Relaxed structures: amorphous Hf77Y23 oxide

A learned potential made each cell by melting and quenching, and DFT then relaxed it at 0 K.

A cell of the glass, with its volume free (Hf27O66Y8), relaxed in r2SCAN+rVV10:
101
Lattice="10.8503 0 0 0 10.8503 0 0 0 10.8503" pbc="T T T"
Hf 5.15 10.042 0.272
O 8.462 3.011 0.415
O 8.5 8.128 0.493
O 0.94 9.246 0.502
O 4.092 1.008 0.745
Hf 2.12 0.209 0.797
O 5.252 5.549 0.817
O 2.894 6.857 0.945
Y 1.863 5.054 1.245
O 6.889 10.633 1.196
O 0.338 1.134 1.341
O 5.969 8.227 1.343
O 3.47 9.418 1.328
O 7.593 5.685 1.538
O 5.422 3.098 1.78
O 10.783 6.125 1.829
Y 7.342 1.822 1.911
O 2.455 3.107 2.093
O 10.351 3.49 2.103
Hf 7.695 8.967 2.148
O 9.457 9.96 2.436
Y 10.824 8.157 2.535
Y 4.085 7.635 2.623
Hf 4.065 1.767 2.707
Hf 5.951 4.99 2.688
Hf 9.247 5.181 2.708
O 2.352 0.663 2.879
Hf 0.826 2.326 2.946
O 3.841 5.267 3.052
O 1.94 7.759 3.247
O 7.526 3.86 3.318
O 8.691 7.315 3.32
O 5.475 0.639 3.524
O 5.978 6.748 3.69
O 8.214 1.291 3.844
O 7.293 9.401 4.193
O 0.184 1.122 4.437
Hf 9.492 10.726 4.367
O 3.998 9.132 4.475
O 3.715 2.482 4.571
O 9.769 4.995 4.611
O 1.394 3.661 4.72
O 0.011 9.005 4.67
Hf 3.366 4.521 4.831
Hf 7.366 7.406 4.981
Hf 2.164 8.391 5.047
Hf 5.583 10.215 5.177
Y 7.347 2.777 5.313
O 5.41 4.29 5.274
Y 2.129 1.401 5.528
O 3.051 6.535 5.474
O 1.752 10.15 6.127
O 9.304 2.688 6.212
Hf 10.647 4.096 6.152
O 6.254 1.009 6.274
O 8.893 7.832 6.26
O 6.212 8.529 6.296
O 9.363 10.547 6.39
O 7.022 5.933 6.52
O 1.076 7.457 6.613
Hf 10.522 8.879 6.819
O 3.361 4.452 6.934
O 4.438 10.227 7.031
O 0.968 2.368 7.106
Hf 5.426 4.736 7.305
O 9.701 5.398 7.402
Hf 2.562 6.376 7.519
O 3.27 1.4 7.649
O 6.856 3.156 7.591
Y 10.059 1.253 7.812
O 4.612 6.531 7.845
O 1.19 4.772 7.889
Hf 8.274 6.782 7.87
Hf 2.485 10.382 8.018
Hf 5.432 1.349 8.096
O 3.022 8.407 8.147
Hf 5.196 8.562 8.104
O 0.439 10.119 8.368
Hf 2.362 3.095 8.611
O 4.49 3.165 8.624
O 9.914 7.848 8.65
O 9.702 3.176 8.918
O 6.95 7.801 8.993
Hf 10.681 5.621 9.212
O 5.738 10.497 9.195
Hf 7.813 3.614 9.429
O 1.506 6.766 9.448
O 6.197 5.001 9.45
O 8.57 5.656 9.705
O 9.51 0.743 9.921
O 1.455 1.751 9.883
O 2.993 10.262 9.938
O 6.304 2.278 10.005
O 4.699 8.208 10.109
Y 9.89 9.499 10.223
O 3.016 4.17 10.297
Hf 2.643 8.181 10.432
Hf 4.929 3.774 10.625
O 0.389 4.317 10.58
Hf 10.393 2.457 10.836
Hf 6.788 6.741 10.818

A cell of the glass, with its volume free (Hf26O64Y8), relaxed in r2SCAN+rVV10:
98
Lattice="10.8861 0 0 0 10.8861 0 0 0 10.8861" pbc="T T T"
O 3.014 0.726 0.224
O 0.381 3.994 0.224
Hf 1.769 8.003 0.822
Hf 4.427 10.151 0.759
Hf 1.225 0.039 0.874
O 5.953 0.523 0.897
Hf 7.612 5.834 0.995
O 3.351 3.77 1.239
O 0.509 6.476 1.198
O 3.399 6.841 1.234
O 8.09 10.388 1.73
O 5.728 5.71 1.814
O 8.057 7.667 1.778
O 5.274 8.584 1.913
O 8.928 2.475 2.032
O 6.298 2.921 2.029
O 2.855 9.625 1.981
Y 1.511 4.619 2.125
O 0.51 9.098 2.08
O 9.007 5.234 2.321
Hf 7.353 1.317 2.49
O 1.282 0.727 2.731
Hf 4.787 3.887 2.67
Y 10.002 7.428 2.933
Hf 4.322 7.085 3.138
Hf 7.1 8.933 3.068
O 0.179 3.41 3.434
O 2.385 6.127 3.413
O 6.312 10.798 3.642
O 2.819 3.313 3.727
Hf 9.128 3.754 3.723
Hf 1.866 9.81 3.807
Hf 1.348 2.019 4.201
O 6.025 7.609 4.203
O 8.719 8.75 4.238
O 4.732 5.261 4.315
O 8.235 2.081 4.437
O 5.102 2.627 4.391
O 3.155 8.284 4.383
O 0.571 8.477 4.607
O 3.104 0.378 4.77
O 10.67 6.064 4.828
O 8.047 5.109 5.017
Hf 5.16 0.631 5.097
O 0.719 0.235 5.248
Hf 1.702 6.815 5.174
Hf 3.799 3.66 5.622
Y 6.313 6.175 5.842
O 9.962 3.515 5.981
Y 9.988 9.433 5.95
O 1.844 2.548 6.103
O 2.368 5.073 6.094
O 5.15 9.869 6.157
O 6.665 1.239 6.301
Hf 9.478 5.593 6.43
Hf 8.498 2.066 6.587
O 4.113 1.811 6.783
Hf 2.204 0.531 6.866
O 9.189 0.28 6.973
O 4.964 4.734 7.038
O 1.987 7.514 7.069
O 9.509 7.54 7.132
O 6.71 7.936 7.469
Hf 0.617 3.293 7.616
O 0.825 9.947 7.588
O 7.734 5.578 7.712
Hf 5.718 1.706 8.047
O 7.239 3.007 7.98
Hf 5.336 9.274 7.99
O 10.62 5.139 8.06
Y 3.136 5.8 8.056
O 3.396 10.259 8.074
O 1.541 1.59 8.432
O 9.898 2.418 8.371
O 4.159 7.697 8.559
Hf 2.137 8.776 8.669
O 6.23 0.018 8.845
Hf 8.236 7.434 8.758
O 1.896 4.221 8.934
Y 10.254 0.191 8.998
Hf 6.341 4.599 9.067
O 5.008 2.927 9.435
O 8.708 9.248 9.488
O 1.71 6.967 9.749
O 4.531 5.403 9.755
Hf 0.233 5.633 10.036
O 8.409 1.021 10.104
O 6.726 6.612 10.078
Y 2.985 2.791 10.237
O 9.286 6.357 10.225
O 5.772 9.056 10.302
O 0.908 9.474 10.303
O 3.323 8.82 10.514
O 7.555 4.192 10.605
Hf 4.775 7.202 10.61
Hf 7.424 10.352 10.661
O 0.081 1.25 10.849
Y 9.343 2.815 10.803
